Relaxed structures from a DFT study of the aqueous cleavage of the Si-N bond of Si(OSiH3)(NH2)2-NHSiH3 (a cluster model of silicon oxynitride) by water (helped by H3PO4); 3 further explicit waters

They can include metastable forms and fragments. Learned potentials proposed many of the starting structures.

The reactants' complex (22 H, 3 N, 9 O, 1 P and 3 Si atoms, singlet), relaxed in B3LYP-D4 in a continuum of water:
38
pbc="F F F"
N -0.358 1.862 -0.357
Si 0.515 1.545 1.076
N 0.496 -0.269 1.186
O -0.135 2 2.484
Si -1.429 2.139 3.503
N 2.095 2.129 0.937
Si 3.113 2.369 -0.46
O 1.215 -3.701 0.161
O 1.335 -1.386 -1.252
P 0.413 -1.025 -2.387
O 0.482 0.548 -2.654
O 1.076 -1.619 -3.72
O -1.023 -1.466 -2.268
O -2.744 0.179 -0.933
O -2.115 -1.245 1.358
O -1.527 -3.38 -0.312
H -0.396 2.841 -0.646
H -1.298 1.452 -0.446
H 0.882 -0.721 0.322
H -0.482 -0.652 1.309
H -1.172 3.281 4.408
H -2.657 2.377 2.71
H -1.566 0.889 4.284
H 2.567 2.298 1.828
H 4.263 3.195 -0.025
H 3.618 1.09 -1.018
H 2.352 3.068 -1.522
H 1.637 -4.423 -0.328
H 1.329 -2.9 -0.409
H 1.048 -0.61 1.983
H 0.211 1.081 -1.847
H 0.492 -1.6 -4.498
H -3.611 0.226 -1.363
H -2.187 -0.413 -1.5
H -1.949 -2.096 0.883
H -2.491 -0.676 0.648
H -1.393 -2.747 -1.057
H -0.608 -3.641 -0.079

The products' complex (22 H, 3 N, 9 O, 1 P and 3 Si atoms, singlet), relaxed in B3LYP-D4 in a continuum of water:
38
pbc="F F F"
N 0.542 2.082 -0.616
Si -1.289 1.786 -0.146
N -3.19 1.525 0.349
O -0.934 1.934 1.459
Si -0.451 1.33 2.898
N 1 -2.064 1.424
Si 1.459 -3.792 1.099
O -1.354 0.289 -0.827
O 2.139 -0.349 -0.301
P 1.958 -0.824 -1.745
O 0.483 -0.964 -2.119
O 2.747 -0.013 -2.761
O 2.594 -2.334 -1.697
O -1.752 -1.798 0.914
O 1.341 2.168 -3.474
O -1.664 3.173 -0.981
H 1.158 1.307 -0.307
H 0.7 2.183 -1.635
H -3.804 1.388 -0.461
H -3.573 2.308 0.887
H -0.386 2.442 3.875
H 0.89 0.706 2.772
H -1.413 0.307 3.378
H -0.039 -1.931 1.325
H 0.95 -4.564 2.251
H 0.785 -4.176 -0.152
H 2.929 -3.848 1.017
H -3.302 0.691 0.935
H -0.581 -0.14 -1.332
H -2.269 -1.455 1.658
H 1.464 -1.366 0.747
H 0.895 2.94 -0.182
H -2.582 3.474 -1.017
H 1.253 -1.765 2.374
H 1.873 1.347 -3.277
H 0.641 1.873 -4.074
H -1.701 -1.049 0.272
H 2.483 -2.819 -2.53

An intermediate (22 H, 3 N, 9 O, 1 P and 3 Si atoms, singlet), relaxed in B3LYP-D4 in a continuum of water:
38
pbc="F F F"
N 0.943 2.786 0.205
Si 0.377 0.903 0.203
N -1.489 1.503 0.216
O 0.387 0.997 1.924
Si -0.056 -0.066 3.083
N 2.279 0.406 0.238
Si 3.147 0.363 -1.339
O 2.676 -2.387 0.984
O -1.786 -2.589 -0.079
P -0.441 -1.977 -0.696
O -0.704 -1.438 -2.09
O 0.604 -3.055 -0.588
O -0.096 -0.781 0.263
O -3.603 -0.639 -0.046
O -3.017 -0.185 -2.637
O 0.415 1.008 -1.511
H 1.343 3.071 -0.694
H 1.642 2.982 0.928
H -1.737 2.001 -0.644
H -2.148 0.714 0.286
H -1.47 -0.502 2.94
H 0.809 -1.273 3.119
H 0.079 0.63 4.39
H -3.492 -0.696 -3.308
H 3.138 1.705 -1.949
H 4.548 -0.009 -1.018
H 2.554 -0.682 -2.19
H 0.021 0.22 -1.941
H 2.383 -2.504 1.9
H 0.174 3.437 0.391
H -3.596 -0.446 -1.019
H 1.904 -2.686 0.431
H -4.528 -0.777 0.205
H -2.527 -1.92 -0.018
H -2.159 -0.67 -2.493
H -1.707 2.124 1
H 2.344 -0.553 0.64
H 2.79 0.986 0.914

An intermediate (22 H, 3 N, 9 O, 1 P and 3 Si atoms, singlet), relaxed in B3LYP-D4 in a continuum of water:
38
pbc="F F F"
N -0.415 1.139 -0.538
Si 0.153 0.515 1.113
N 1.335 -0.902 1.137
O 1.443 1.611 1.139
Si 2.844 2.257 0.61
N -0.594 1.127 2.513
Si -0.028 2.482 3.441
O -0.842 -3.119 -0.033
O 2.162 -1.05 -1.384
P 1.153 -1.547 -2.417
O 0.011 -0.535 -2.596
O 1.928 -1.656 -3.852
O 0.661 -2.963 -2.174
O -2.565 -1.214 -2.517
O -1.167 -0.789 0.93
O -3.328 -0.018 -0.242
H -0.201 0.474 -1.352
H 0.001 2.045 -0.773
H 0.958 -1.801 1.453
H 2.145 -0.692 1.729
H 3.938 1.255 0.682
H 2.703 2.713 -0.798
H 3.187 3.418 1.467
H -1.43 0.657 2.857
H -1.002 2.663 4.548
H 1.313 2.258 4.035
H 0.02 3.737 2.652
H -0.284 -3.091 -0.875
H -1.711 -3.452 -0.304
H 1.716 -1.045 0.135
H -1.435 1.268 -0.568
H 2.297 -0.808 -4.146
H -1.592 -0.994 -2.589
H -2.961 -0.892 -3.34
H -2.074 -0.493 0.577
H -1.009 -1.726 0.516
H -3.16 -0.462 -1.121
H -4.17 -0.37 0.085

An intermediate (22 H, 3 N, 9 O, 1 P and 3 Si atoms, singlet), relaxed in B3LYP-D4 in a continuum of water:
38
pbc="F F F"
N -1.443 2.1 0.957
Si 0.131 0.899 1.182
N 1.641 -0.32 1.277
O 0.883 1.697 -0.044
Si 1.174 2.529 -1.414
N 0.373 1.424 2.809
Si -0.382 2.586 3.849
O -0.161 -2.89 0.787
O 2.284 -1.301 -1.298
P 1.269 -1.77 -2.3
O 0.389 -0.582 -2.869
O 2.017 -2.17 -3.676
O 0.387 -2.912 -1.843
O -2.276 -3.003 -2.326
O -0.921 -0.327 0.798
O -1.945 -0.325 -1.754
H -1.24 3.101 1.038
H -2.222 1.892 1.591
H 1.516 -1.097 1.933
H 2.498 0.166 1.556
H 1.529 3.928 -1.063
H 2.306 1.92 -2.149
H -0.032 2.548 -2.279
H 1.147 0.959 3.285
H -1.813 2.268 4.099
H 0.353 2.579 5.135
H -0.346 3.955 3.268
H 0.047 -2.972 -0.183
H -0.921 -3.473 0.936
H 1.838 -0.734 0.34
H -1.825 1.97 0.015
H 2.787 -2.746 -3.536
H -2.663 -3.557 -1.632
H -1.296 -3.047 -2.177
H -1.683 -0.312 -0.803
H -0.623 -1.276 0.84
H -2.257 -1.247 -1.914
H -0.521 -0.46 -2.431

An intermediate (22 H, 3 N, 9 O, 1 P and 3 Si atoms, singlet), relaxed in B3LYP-D4 in a continuum of water:
38
pbc="F F F"
N -2.242 -1.547 0.011
Si -1.237 0.106 -0.27
N -0.233 1.744 -0.518
O -2.609 0.948 0.007
Si -3.754 2.12 -0.059
N -0.321 -0.236 1.287
Si -1.035 0.381 2.842
O 2.777 -2.215 0.218
O 2.481 1.37 -1.145
P 2.568 0.43 -2.352
O 1.222 0.343 -3.075
O 3.628 1.097 -3.409
O 3.194 -0.917 -2.038
O 2.372 0.341 1.302
O -0.719 -0.533 -1.667
O 0.254 -2.957 0.925
H -2.86 -1.708 -0.791
H -1.625 -2.366 0.082
H -0.605 2.258 -1.325
H -0.298 2.393 0.273
H -3.16 3.376 -0.579
H -4.271 2.34 1.311
H -4.852 1.68 -0.95
H 0.689 0.104 1.25
H -0.103 -0.022 3.911
H -1.129 1.846 2.703
H -2.36 -0.251 2.988
H 3.521 -2.824 0.331
H 2.93 -1.748 -0.661
H 0.788 1.613 -0.72
H -2.846 -1.547 0.839
H 3.34 1.969 -3.722
H 2.632 -0.592 1.142
H 1.191 -2.784 0.649
H -0.177 -1.276 1.352
H 0.039 -0.137 -2.227
H 2.496 0.759 0.405
H 0.312 -3.559 1.682

An intermediate (22 H, 3 N, 9 O, 1 P and 3 Si atoms, singlet), relaxed in B3LYP-D4 in a continuum of water:
38
pbc="F F F"
N 0.792 1.436 -0.601
Si -0.256 -0.001 -1.125
N -1.41 1.346 -2.026
O 0.1 -0.561 -2.622
Si 0.852 -1.376 -3.824
N 1.04 -1.253 -0.317
Si 0.51 -2.977 -0.3
O -3.255 1.376 0.52
O 1.269 -0.575 2.406
P 0.005 -0.108 3.097
O -0.092 -0.772 4.563
O -1.256 -0.723 2.363
O -0.131 1.371 3.317
O -0.915 2.841 1.165
O 3.023 1.056 1.2
O -1.417 -0.455 -0.137
H 0.204 2.062 0.009
H 1.646 1.231 -0.041
H -0.942 1.845 -2.79
H -1.805 2.054 -1.4
H 1.46 -0.404 -4.763
H -0.139 -2.215 -4.536
H 1.917 -2.243 -3.257
H 1.176 -0.981 0.686
H -0.266 -3.195 0.933
H -0.302 -3.239 -1.505
H 1.729 -3.815 -0.314
H -2.208 0.862 -2.45
H -3.673 1.095 1.347
H -1.795 2.451 0.96
H 0.047 -1.734 4.568
H 1.102 2.006 -1.397
H -0.625 2.351 1.976
H 1.97 -1.167 -0.745
H 3.137 1.897 1.667
H 2.43 0.512 1.78
H -1.281 -0.628 1.322
H -2.641 0.627 0.272

An intermediate (22 H, 3 N, 9 O, 1 P and 3 Si atoms, singlet), relaxed in B3LYP-D4 in a continuum of water:
38
pbc="F F F"
N -1.869 2.094 -0.178
Si -0.081 1.267 0.11
N 0.134 1.239 -1.621
O -0.86 -0.072 0.721
Si -1.292 -0.654 2.189
N 0.347 2.543 1.193
Si 1.828 2.714 2.069
O -1.24 -0.957 -2.613
O 1.79 -1.826 1.289
P 2.303 -0.784 0.354
O 2.418 -1.297 -1.126
O 3.788 -0.32 0.711
O 1.567 0.56 0.371
O 0.603 -2.872 -1.963
O 0.297 -3.956 0.527
O -3.557 0.035 -1.468
H -2.344 2.279 0.711
H -1.845 2.986 -0.682
H 1.093 1.139 -1.95
H -0.331 1.957 -2.175
H -1.529 -2.111 2.074
H -0.251 -0.393 3.212
H -2.552 -0.002 2.634
H -4.164 0.323 -2.167
H 1.679 3.949 2.888
H 3.022 2.899 1.206
H 2.107 1.593 3.001
H -1.262 -0.872 -3.579
H -0.14 -2.262 -2.195
H -2.493 1.456 -0.703
H 0.817 -3.185 0.872
H 4.417 -1.054 0.811
H 1.678 -1.941 -1.46
H 0.336 -3.332 -1.129
H -0.574 -3.877 0.944
H -0.706 -0.169 -2.288
H -2.802 -0.387 -1.943
H -0.329 3.288 1.354

An intermediate (22 H, 3 N, 9 O, 1 P and 3 Si atoms, singlet), relaxed in B3LYP-D4 in a continuum of water:
38
pbc="F F F"
N 1.905 -1.358 -0.95
Si 0.333 -0.184 -0.878
N -1.253 0.939 -0.762
O -0.595 -1.49 -1.25
Si -1.743 -2.611 -0.935
N 0.993 0.856 -2.083
Si 2.462 0.892 -3.008
O -1.494 2.539 2.513
O 0.388 0.807 3.105
P 0.363 -0.481 2.171
O -1.003 -1.115 2.138
O 1.505 -1.358 2.603
O 0.675 0.131 0.726
O -3.056 0.465 1.613
O -0.359 3.592 0.19
O 1.758 -3.526 1.032
H 2.05 -1.792 -1.867
H 2.784 -0.903 -0.682
H -1.929 0.625 -0.054
H -1.764 0.975 -1.649
H -1.246 -3.617 0.031
H -2.97 -1.973 -0.399
H -2.072 -3.288 -2.213
H 2.643 -3.902 1.145
H 2.396 2.079 -3.89
H 3.664 0.987 -2.138
H 2.625 -0.333 -3.835
H 0.608 3.649 0.249
H -0.333 1.487 2.9
H 1.799 -2.153 -0.291
H -1.144 2.974 1.703
H 1.7 -2.788 1.696
H -3.898 0.146 1.969
H -2.362 -0.205 1.874
H -0.643 4.458 -0.139
H -1.012 1.911 -0.509
H -2.181 1.907 2.193
H 0.405 1.655 -2.32

An intermediate (22 H, 3 N, 9 O, 1 P and 3 Si atoms, singlet), relaxed in B3LYP-D4 in a continuum of water:
38
pbc="F F F"
N -0.708 1.382 -0.477
Si 0.323 0.275 0.744
N 1.302 -1.028 1.824
O 1.609 1.408 0.823
Si 3.009 1.674 0.037
N -0.441 1.001 2.178
Si 0.155 2.36 3.029
O -0.514 -3.409 -0.088
O 1.08 -0.536 -0.663
P 0.868 -0.992 -2.14
O -0.212 -0.159 -2.798
O 2.282 -0.678 -2.86
O 0.721 -2.488 -2.232
O -2.779 -0.916 -2.806
O -1.053 -0.992 0.69
O -3.368 -0.32 -0.256
H -0.673 1.033 -1.451
H -0.331 2.332 -0.469
H 0.679 -1.653 2.342
H 1.868 -0.541 2.524
H 3.945 0.524 0.154
H 2.797 1.953 -1.409
H 3.656 2.865 0.645
H -1.284 0.569 2.547
H -0.798 2.64 4.143
H 1.493 2.171 3.657
H 0.242 3.608 2.22
H -0.048 -3.17 -0.942
H -1.308 -3.899 -0.351
H 1.936 -1.616 1.276
H -1.691 1.458 -0.206
H 2.472 0.272 -2.941
H -1.82 -0.645 -2.843
H -3.223 -0.385 -3.483
H -1.976 -0.735 0.361
H -0.867 -1.941 0.381
H -3.253 -0.541 -1.222
H -4.09 -0.884 0.061

An intermediate (22 H, 3 N, 9 O, 1 P and 3 Si atoms, singlet), relaxed in B3LYP-D4 in a continuum of water:
38
pbc="F F F"
N 0.788 2.585 0.443
Si 0.314 0.656 0.395
N -1.569 1.296 0.65
O 0.488 0.674 2.112
Si 0.331 -0.457 3.276
N 2.03 0.159 0.097
Si 2.893 0.441 -1.377
O 2.469 -2.591 0.437
O -2.231 -2.519 -0.447
P -0.783 -2.156 -0.461
O -0.288 -1.708 -1.897
O 0.065 -3.427 -0.073
O -0.393 -1.018 0.501
O -3.859 -0.528 -1.369
O -2.372 1.568 -2.306
O 0.059 0.742 -1.336
H 0.808 3.002 -0.492
H 1.724 2.704 0.839
H -1.83 2.115 0.093
H -2.238 0.561 0.404
H -1.074 -0.915 3.439
H 1.187 -1.65 3.043
H 0.756 0.162 4.559
H -0.779 1.126 -1.685
H 2.799 1.83 -1.906
H 4.335 0.184 -1.103
H 2.473 -0.483 -2.458
H -0.086 -0.703 -1.863
H 2.668 -2.71 1.379
H 0.166 3.163 1.015
H -2.934 0.807 -2.01
H 1.034 -3.191 0.135
H -3.294 -1.259 -1.01
H -4.423 -0.257 -0.63
H -2.397 1.543 -3.274
H -1.741 1.535 1.629
H 2.293 -1.608 0.334
H 2.613 0.327 0.919
